Crystal record: Cs4PbGe3Sb4 (Cm)

This crystal was built from CsSnSb (P63mc; itself a constructed crystal) by replacing Sn by Ge, then replacing 25% of the Ge by Pb in an ordered pattern.

Method
Structure relaxed by HSE06 in the program VASP. Relaxed separately: r2SCAN (VASP) and the machine-learned potential PET-MAD-S 1.6+D3(BJ).

Computing times, on virtual CPUs of a shared Intel Xeon server
Method | k-points | One run
HSE06 (VASP) | 3×3×3 | 34 min on 16 CPUs
r2SCAN (VASP) | 6×6×6 | 7.1 min on 16 CPUs
PET-MAD-S 1.6+D3(BJ) | n/a | under 1 s on 1 CPU
One run is the wall time to compute the 12-atom cell from scratch, at fixed geometry with those k-points, plus any analysis of its bands, orbitals and charges, which differs between methods. Semilocal runs correct the energies, forces and stresses of HSE06 (VASP) for a coarse k-mesh, and a single run's time leaves them out.

Spin-orbit coupling is left out of the properties listed below, though the crystal holds Pb and Sb. The HSE06 k-mesh is coarse, which can put its gap about 0.1 eV off.

Structure
data_Cs4PbGe3Sb4
_symmetry_space_group_name_H-M 'Cm'
_symmetry_Int_Tables_number 8
_cell_length_a 29.13
_cell_length_b 4.339
_cell_length_c 7.502
_cell_angle_alpha 90
_cell_angle_beta 104.88
_cell_angle_gamma 90
loop_
_atom_site_label
_atom_site_fract_x
_atom_site_fract_y
_atom_site_fract_z
Pb1 0.1037 0 0.11
Ge1 0.6056 0 0.6016
Ge2 0.3538 0 0.353
Ge3 0.8559 0 0.8548
Sb1 0.1511 0 0.8014
Sb2 0.6554 0 0.3415
Sb3 0.8985 0 0.2337
Sb4 0.4002 0 0.73
Cs1 0.0046 0 0.6616
Cs2 0.4981 0 0.171
Cs3 0.7515 0 0.0842
Cs4 0.2582 0 0.594

Properties
Band gap (eV): HSE06 gives 0.46, r2SCAN gives 0.32
Formation energy (eV/atom): HSE06 gives −0.268, r2SCAN gives −0.336, PET-MAD-S 1.6+D3(BJ) gives −0.359
Volume per atom (Å³): HSE06 gives 38.18, r2SCAN gives 38.41, PET-MAD-S 1.6+D3(BJ) gives 37.45
Bulk modulus (GPa): PET-MAD-S 1.6+D3(BJ) gives 23

In HSE06 the gap is indirect.

Stability
At 0 K, PET-MAD-S 1.6+D3(BJ) finds no imaginary vibration in a supercell of 24 atoms. Its HSE06 energy of mixing from CsGeSb and CsPbSb in the P63mc structure is +15 meV/atom.